Relaxed crystal structures

ScRh2Si2 (I4/mmm), relaxed in r2SCAN:
{"group": "I4/mmm", "cell": {"a": 3.968, "c": 9.768}, "sites": [["Sc", "2a", 0, 0, 0], ["Rh", "4d", 0, 0.5, 0.25], ["Si", "4e", 0, 0, 0.3804]]}
